Relaxed structures: Pm-3m Sr3SnO(100) on Fm-3m Au(111)

4 cells of Sr3SnO(100) on 14 of Au(111), with [010] along [1-21]; the film is strained by −0.8% and −1.9% in the plane and +1.1% along its normal. The learned potential PET-MAD placed the film on the substrate, for up to three pairs of terminations. DFT then relaxed up to 6 Å on each side of the interface, with the rest of the substrate held and the rest of the film rigid, and the same atoms of each slab alone.

The interface (70 Au, 12 O, 12 Sn and 36 Sr atoms), relaxed in r2SCAN+rVV10:
130
Lattice="0 5.0357 0 -20.3515 0 0 0 0 40.32" pbc="T T F"
Au -17.443 1.676 7.246
Au -14.535 1.676 7.246
Au -11.628 1.676 7.246
Au -8.721 1.676 7.246
Au -5.813 1.676 7.246
Au -2.906 1.676 7.246
Au 0.001 1.676 7.246
Au -18.896 4.194 7.246
Au -15.989 4.194 7.246
Au -13.082 4.194 7.246
Au -10.174 4.194 7.246
Au -7.267 4.194 7.246
Au -4.359 4.194 7.246
Au -1.452 4.194 7.246
Au -18.898 2.514 9.674
Au -15.99 2.514 9.674
Au -13.083 2.514 9.674
Au -10.176 2.514 9.674
Au -7.268 2.514 9.674
Au -4.361 2.514 9.674
Au -1.454 2.514 9.674
Au -17.444 5.032 9.674
Au -14.537 5.032 9.674
Au -11.629 5.032 9.674
Au -8.722 5.032 9.674
Au -5.815 5.032 9.674
Au -2.907 5.032 9.674
Au 0 5.032 9.674
Au -18.898 0.839 12.045
Au -15.99 0.839 12.045
Au -13.083 0.839 12.045
Au -10.176 0.839 12.045
Au -7.268 0.839 12.045
Au -4.361 0.839 12.045
Au -1.454 0.839 12.045
Au -17.444 3.357 12.045
Au -14.537 3.357 12.045
Au -11.629 3.357 12.045
Au -8.722 3.357 12.045
Au -5.815 3.357 12.045
Au -2.907 3.357 12.045
Au 0 3.357 12.045
Au -5.808 1.648 14.402
Au -17.431 1.692 14.416
Au -14.552 1.681 14.415
Au -11.606 1.661 14.405
Au -8.721 1.704 14.415
Au -2.906 1.706 14.415
Au -0.016 1.654 14.402
Au -18.889 4.198 14.405
Au -15.988 4.196 14.385
Au -13.086 4.197 14.402
Au -10.178 4.194 14.385
Au -7.269 4.197 14.405
Au -4.36 4.196 14.401
Au -1.447 4.194 14.389
Au -14.549 0.022 16.845
Au -17.4 0.056 16.827
Au -8.764 0.072 16.792
Au -2.878 0.07 16.779
Au -18.939 2.442 16.775
Au -13.053 2.442 16.757
Au -7.225 2.466 16.826
Au -4.375 2.502 16.855
Au -15.994 2.645 16.946
Au -10.148 2.606 16.916
Au -1.466 2.574 16.897
Au -5.82 4.923 16.89
Au -20.321 4.952 16.878
Au -11.646 4.983 16.869
Sr -18.392 3.728 19.608
Sr -13.318 3.735 19.612
Sr -8.226 3.71 19.617
Sr -3.136 3.703 19.628
Sr -15.856 1.181 19.696
Sr -10.767 1.196 19.684
Sr -5.679 1.224 19.688
Sr -0.593 1.208 19.682
O -18.401 1.206 20.035
O -13.312 1.214 20.035
O -8.223 1.19 20.036
O -3.137 1.182 20.038
Sn -15.856 3.718 22.349
Sn -10.767 3.717 22.345
Sn -5.68 3.715 22.346
Sn -0.592 3.716 22.345
Sr -18.403 1.203 22.361
Sr -13.309 1.207 22.362
Sr -8.223 1.194 22.362
Sr -3.135 1.19 22.364
O -18.399 1.198 24.963
Sr -15.855 1.198 24.963
O -13.311 1.198 24.963
Sr -10.768 1.198 24.963
O -8.223 1.198 24.963
Sr -5.68 1.198 24.963
O -3.136 1.198 24.963
Sr -0.592 1.198 24.963
Sr -18.399 3.716 24.963
Sr -13.311 3.716 24.963
Sr -8.223 3.716 24.963
Sr -3.136 3.716 24.963
Sr -18.399 1.198 27.556
Sr -13.311 1.198 27.556
Sr -8.223 1.198 27.556
Sr -3.136 1.198 27.556
Sn -15.855 3.716 27.556
Sn -10.768 3.716 27.556
Sn -5.68 3.716 27.556
Sn -0.592 3.716 27.556
O -18.405 1.198 30.198
Sr -15.859 1.202 30.186
O -13.317 1.198 30.198
Sr -10.771 1.202 30.186
O -8.229 1.198 30.198
Sr -5.684 1.202 30.186
O -3.141 1.198 30.198
Sr -0.596 1.202 30.186
Sr -18.406 3.717 30.196
Sr -13.318 3.717 30.196
Sr -8.23 3.717 30.196
Sr -3.142 3.717 30.196
Sn -15.863 3.718 32.624
Sn -10.775 3.718 32.624
Sn -5.687 3.718 32.624
Sn -0.599 3.718 32.624
Sr -18.404 1.2 32.998
Sr -13.317 1.2 32.998
Sr -8.229 1.2 32.998
Sr -3.141 1.2 32.998

The strained slab of Pm-3m Sr3SnO(100) alone (12 O, 12 Sn and 36 Sr atoms), relaxed in r2SCAN+rVV10:
60
Lattice="0 5.0357 0 -20.3515 0 0 0 0 26.88" pbc="T T F"
Sr -18.397 3.712 6.802
Sr -13.31 3.712 6.806
Sr -8.222 3.712 6.803
Sr -3.134 3.712 6.8
Sr -15.854 1.194 6.864
Sr -10.766 1.194 6.864
Sr -5.678 1.194 6.868
Sr -0.59 1.194 6.869
O -18.397 1.194 7.01
O -13.309 1.194 7.011
O -8.222 1.194 7.01
O -3.134 1.194 7.01
Sn -15.852 3.713 9.397
Sn -10.765 3.713 9.396
Sn -5.677 3.713 9.397
Sn -0.589 3.713 9.397
Sr -18.394 1.195 9.459
Sr -13.308 1.195 9.459
Sr -8.222 1.195 9.459
Sr -3.133 1.195 9.459
O -18.394 1.196 12.048
Sr -15.85 1.196 12.048
O -13.306 1.196 12.048
Sr -10.762 1.196 12.048
O -8.218 1.196 12.048
Sr -5.674 1.196 12.048
O -3.13 1.196 12.048
Sr -0.586 1.196 12.048
Sr -18.394 3.713 12.048
Sr -13.306 3.713 12.048
Sr -8.218 3.713 12.048
Sr -3.13 3.713 12.048
Sr -18.394 1.196 14.64
Sr -13.306 1.196 14.64
Sr -8.218 1.196 14.64
Sr -3.13 1.196 14.64
Sn -15.85 3.713 14.64
Sn -10.762 3.713 14.64
Sn -5.674 3.713 14.64
Sn -0.586 3.713 14.64
O -18.399 1.195 17.283
Sr -15.854 1.199 17.27
O -13.312 1.195 17.283
Sr -10.766 1.199 17.27
O -8.224 1.195 17.283
Sr -5.678 1.199 17.27
O -3.136 1.195 17.283
Sr -0.59 1.199 17.27
Sr -18.4 3.714 17.281
Sr -13.312 3.714 17.281
Sr -8.225 3.714 17.281
Sr -3.137 3.714 17.281
Sn -15.858 3.715 19.708
Sn -10.77 3.715 19.708
Sn -5.682 3.715 19.708
Sn -0.594 3.715 19.708
Sr -18.399 1.197 20.082
Sr -13.311 1.197 20.082
Sr -8.223 1.197 20.082
Sr -3.136 1.197 20.082

The interface (70 Au, 12 O, 12 Sn and 36 Sr atoms), relaxed in r2SCAN+rVV10:
130
Lattice="0 5.0357 0 -20.3515 0 0 0 0 38.4" pbc="T T F"
Au -17.443 1.676 6.644
Au -14.535 1.676 6.644
Au -11.628 1.676 6.644
Au -8.721 1.676 6.644
Au -5.813 1.676 6.644
Au -2.906 1.676 6.644
Au 0.001 1.676 6.644
Au -18.896 4.194 6.644
Au -15.989 4.194 6.644
Au -13.082 4.194 6.644
Au -10.174 4.194 6.644
Au -7.267 4.194 6.644
Au -4.359 4.194 6.644
Au -1.452 4.194 6.644
Au -18.898 2.514 9.072
Au -15.99 2.514 9.072
Au -13.083 2.514 9.072
Au -10.176 2.514 9.072
Au -7.268 2.514 9.072
Au -4.361 2.514 9.072
Au -1.454 2.514 9.072
Au -17.444 5.032 9.072
Au -14.537 5.032 9.072
Au -11.629 5.032 9.072
Au -8.722 5.032 9.072
Au -5.815 5.032 9.072
Au -2.907 5.032 9.072
Au 0 5.032 9.072
Au -18.898 0.839 11.443
Au -15.99 0.839 11.443
Au -13.083 0.839 11.443
Au -10.176 0.839 11.443
Au -7.268 0.839 11.443
Au -4.361 0.839 11.443
Au -1.454 0.839 11.443
Au -17.444 3.357 11.443
Au -14.537 3.357 11.443
Au -11.629 3.357 11.443
Au -8.722 3.357 11.443
Au -5.815 3.357 11.443
Au -2.907 3.357 11.443
Au 0 3.357 11.443
Au -14.468 1.611 13.816
Au -2.961 1.615 13.82
Au -18.89 4.115 13.779
Au -15.996 4.223 13.775
Au -13.131 4.153 13.762
Au -10.138 4.239 13.762
Au -7.301 4.239 13.764
Au -4.3 4.159 13.761
Au -1.437 4.225 13.775
Au -20.312 1.632 13.867
Au -17.476 1.627 13.863
Au -8.715 1.673 13.889
Au -11.598 1.766 13.858
Au -5.834 1.774 13.851
Au -5.758 0.002 15.97
Au -15.909 2.514 16.007
Au -1.518 2.528 16.019
Au -11.67 5.024 15.982
Au -10.122 2.734 16.244
Au -20.303 4.817 16.212
Au -17.462 4.817 16.227
Au -7.283 2.729 16.258
Au -2.901 0.024 16.402
Au -13.055 2.515 16.397
Au -4.363 2.541 16.386
Au -14.521 5.034 16.389
Au -8.708 0.281 16.527
Au -18.884 2.248 16.496
Sr -11.24 1.185 18.669
Sr -6.118 1.179 18.669
Sr -16.32 1.281 18.674
Sr -1.04 1.277 18.673
Sn -8.68 3.651 18.769
Sn -18.857 3.857 18.777
Sn -3.58 3.749 18.857
Sn -13.779 3.76 18.856
Sr -18.854 1.237 21.317
Sr -13.77 1.233 21.315
O -11.214 1.227 21.346
Sr -8.679 1.228 21.308
O -6.143 1.226 21.346
Sr -3.587 1.233 21.316
Sr -11.224 3.743 21.325
Sr -6.133 3.742 21.324
Sr -16.313 3.759 21.322
Sr -1.043 3.758 21.321
O -16.32 1.239 21.352
O -1.037 1.239 21.352
Sr -16.31 1.232 23.882
Sr -11.222 1.232 23.882
Sr -6.134 1.232 23.882
Sr -1.046 1.232 23.882
Sn -18.854 3.75 23.882
Sn -13.766 3.75 23.882
Sn -8.678 3.75 23.882
Sn -3.591 3.75 23.882
Sr -18.854 1.232 26.474
O -16.31 1.232 26.474
Sr -13.766 1.232 26.474
O -11.222 1.232 26.474
Sr -8.678 1.232 26.474
O -6.134 1.232 26.474
Sr -3.591 1.232 26.474
O -1.046 1.232 26.474
Sr -16.31 3.75 26.474
Sr -11.222 3.75 26.474
Sr -6.134 3.75 26.474
Sr -1.046 3.75 26.474
Sr -16.312 1.229 29.075
Sr -11.224 1.229 29.075
Sr -6.136 1.229 29.075
Sr -1.048 1.229 29.075
Sn -18.856 3.75 29.166
Sn -13.768 3.75 29.166
Sn -8.68 3.75 29.166
Sn -3.592 3.75 29.166
O -16.315 1.224 31.52
O -11.227 1.224 31.52
O -6.139 1.224 31.52
O -1.051 1.224 31.52
Sr -18.862 1.227 31.683
Sr -13.774 1.227 31.683
Sr -8.686 1.227 31.683
Sr -3.598 1.227 31.683
Sr -16.318 3.745 31.716
Sr -11.231 3.745 31.716
Sr -6.143 3.745 31.716
Sr -1.055 3.745 31.716

The strained slab of Pm-3m Sr3SnO(100) alone (12 O, 12 Sn and 36 Sr atoms), relaxed in r2SCAN+rVV10:
60
Lattice="0 5.0357 0 -20.3515 0 0 0 0 26.88" pbc="T T F"
Sr -16.306 1.237 6.891
Sr -11.219 1.237 6.888
Sr -6.13 1.237 6.89
Sr -1.043 1.237 6.886
Sn -18.851 3.755 7.32
Sn -13.762 3.755 7.32
Sn -8.674 3.755 7.32
Sn -3.586 3.755 7.32
Sr -18.851 1.236 9.643
Sr -13.761 1.236 9.643
Sr -8.674 1.236 9.643
Sr -3.586 1.236 9.643
Sr -16.306 3.754 9.641
Sr -11.218 3.754 9.641
Sr -6.13 3.754 9.642
Sr -1.043 3.754 9.641
O -16.306 1.236 9.674
O -11.218 1.236 9.677
O -6.13 1.236 9.675
O -1.042 1.236 9.677
Sr -16.306 1.236 12.246
Sr -11.218 1.236 12.246
Sr -6.13 1.236 12.246
Sr -1.042 1.236 12.246
Sn -18.85 3.754 12.246
Sn -13.762 3.754 12.246
Sn -8.674 3.754 12.246
Sn -3.586 3.754 12.246
Sr -18.85 1.236 14.839
O -16.306 1.236 14.839
Sr -13.762 1.236 14.839
O -11.218 1.236 14.839
Sr -8.674 1.236 14.839
O -6.13 1.236 14.839
Sr -3.586 1.236 14.839
O -1.042 1.236 14.839
Sr -16.306 3.754 14.839
Sr -11.218 3.754 14.839
Sr -6.13 3.754 14.839
Sr -1.042 3.754 14.839
Sr -16.308 1.234 17.44
Sr -11.22 1.234 17.44
Sr -6.132 1.234 17.44
Sr -1.044 1.234 17.44
Sn -18.851 3.754 17.53
Sn -13.763 3.754 17.53
Sn -8.676 3.754 17.53
Sn -3.588 3.754 17.53
O -16.311 1.228 19.885
O -11.223 1.228 19.885
O -6.135 1.228 19.885
O -1.047 1.228 19.885
Sr -18.858 1.232 20.048
Sr -13.77 1.232 20.048
Sr -8.682 1.232 20.048
Sr -3.594 1.232 20.048
Sr -16.314 3.749 20.081
Sr -11.226 3.749 20.081
Sr -6.138 3.749 20.081
Sr -1.05 3.749 20.081
